Relaxed structures from a DFT study of these cases:
- a top Cu atom (originally bonded to 4 Cl) carrying 2 CO on CuCl2(001)
- a top Cu atom (originally bonded to 4 Cl) carrying 1 CO on CuCl2(001)
- the etch reaction CuCl2(s) + 2 CO(g) → CuCl2(CO)2(g) of bulk CuCl2 (C2/m)
- the reaction Cu* + 2 Cl* + 2 CO(g) → Cu vacancy + CuCl2(CO)2(g) at a top Cu atom (originally bonded to 4 Cl) on CuCl2(001)
- the reaction Cu* + 2 Cl* → Cu vacancy + CuCl2(g) at a top Cu atom (originally bonded to 4 Cl) on CuCl2(001)
- the reaction Cu(CO)2* + 2 Cl* → Cu vacancy + CuCl2(CO)2(g) at a top Cu atom (originally bonded to 4 Cl) on CuCl2(001)
- the reaction Cu(CO)* + CO(g) → Cu(CO)2* at a top Cu atom (originally bonded to 4 Cl) on CuCl2(001)

They can include metastable forms and reference structures, such as a clean host or a free molecule. Learned potentials proposed many of the starting structures, and made any amorphous part.

A slab (2 C, 60 Cl, 30 Cu and 2 O atoms, net moment 28 μB), relaxed in r2SCAN+rVV10 with the first 30 atoms held:
94
Lattice="13.0369 0 0 -2.5868 12.7777 0 0 0 27.5" pbc="T T F"
Cl 9.778 0.508 6
Cl 6.129 1.36 6
Cl 2.48 2.212 6.001
Cl 11.868 3.064 6
Cl 8.219 3.916 6
Cl 4.57 4.767 6.001
Cl 0.921 5.619 6
Cl 10.309 6.471 6
Cl 6.66 7.323 6.001
Cl 3.011 8.175 6
Cl -0.638 9.027 6
Cl 8.75 9.879 6
Cl 5.101 10.73 6
Cl 1.452 11.582 6
Cl -2.197 12.434 6.001
Cu 4.473 0.582 7.36
Cu 0.824 1.434 7.36
Cu 10.212 2.286 7.36
Cu 6.563 3.138 7.36
Cu 2.914 3.989 7.36
Cu -0.735 4.841 7.36
Cu 8.653 5.693 7.36
Cu 5.004 6.545 7.36
Cu 1.355 7.397 7.36
Cu 10.743 8.249 7.36
Cu 7.094 9.1 7.36
Cu 3.445 9.952 7.36
Cu -0.204 10.804 7.36
Cu 9.184 11.656 7.36
Cu 5.535 12.508 7.36
Cl 12.207 0.655 8.721
Cl 8.555 1.511 8.714
Cl 4.903 2.361 8.717
Cl 1.257 3.21 8.72
Cl 10.646 4.065 8.719
Cl 6.998 4.915 8.717
Cl 3.346 5.766 8.716
Cl -0.3 6.618 8.72
Cl 9.089 7.471 8.719
Cl 5.45 8.312 8.727
Cl 1.79 9.172 8.718
Cl -1.86 10.026 8.72
Cl 7.525 10.883 8.713
Cl 3.878 11.73 8.714
Cl 0.227 12.581 8.718
Cl 4.844 0.246 11.699
Cl 1.22 1.143 11.72
Cl 10.618 2.005 11.716
Cl 6.972 2.797 11.709
Cl 8.98 5.452 11.749
Cl 3.841 9.634 11.732
Cl 0.19 10.458 11.745
Cl 9.57 11.363 11.731
Cl 5.929 12.233 11.675
Cl 3.304 3.695 11.771
Cl -0.337 4.538 11.75
Cl 5.439 6.089 11.821
Cl 1.804 7.044 11.783
Cl 11.167 7.91 11.776
Cl 7.66 8.826 11.783
Cu 8.902 1.253 13.019
Cu 7.193 4.722 12.956
Cu 9.293 7.322 12.996
Cu 7.93 10.59 13.048
Cu 12.623 0.368 13.067
Cu 5.339 1.967 13.074
Cu 1.674 2.891 13.108
Cu 11.017 3.782 13.084
Cu 0.084 6.326 13.097
Cu 2.238 8.846 13.103
Cu 4.393 11.325 13.123
Cu 0.673 12.208 13.11
Cu 3.798 5.456 13.155
Cu -1.411 9.656 13.152
Cl 7.291 0.426 14.406
Cl 3.666 1.227 14.445
Cl 9.406 2.955 14.448
Cl 5.764 3.728 14.449
Cl 6.291 9.987 14.358
Cl 8.395 12.328 14.4
Cl 0.035 2.09 14.468
Cl 2.137 4.632 14.49
Cl 11.501 5.512 14.473
Cl 0.557 8.086 14.47
Cl 9.93 8.918 14.493
Cl 2.665 10.623 14.464
Cl -1.009 11.466 14.467
Cl 7.82 6.308 14.555
Cl 4.164 7.171 14.607
Cu 5.992 6.888 15.978
C 6.568 8.397 16.901
C 5.63 5.39 17.036
O 6.954 9.211 17.581
O 5.357 4.587 17.78

A molecule (2 C, 2 Cl, 1 Cu and 2 O atoms, net moment 1 μB), relaxed in r2SCAN+rVV10:
7
pbc="F F F"
Cu 0.004 -0.09 -0.109
Cl 0.501 1.17 -1.828
Cl -0.466 -2.033 0.784
C 1.795 -0.09 0.555
O 2.882 -0.204 0.817
C -1.812 0.502 -0.054
O -2.904 0.745 -0.163
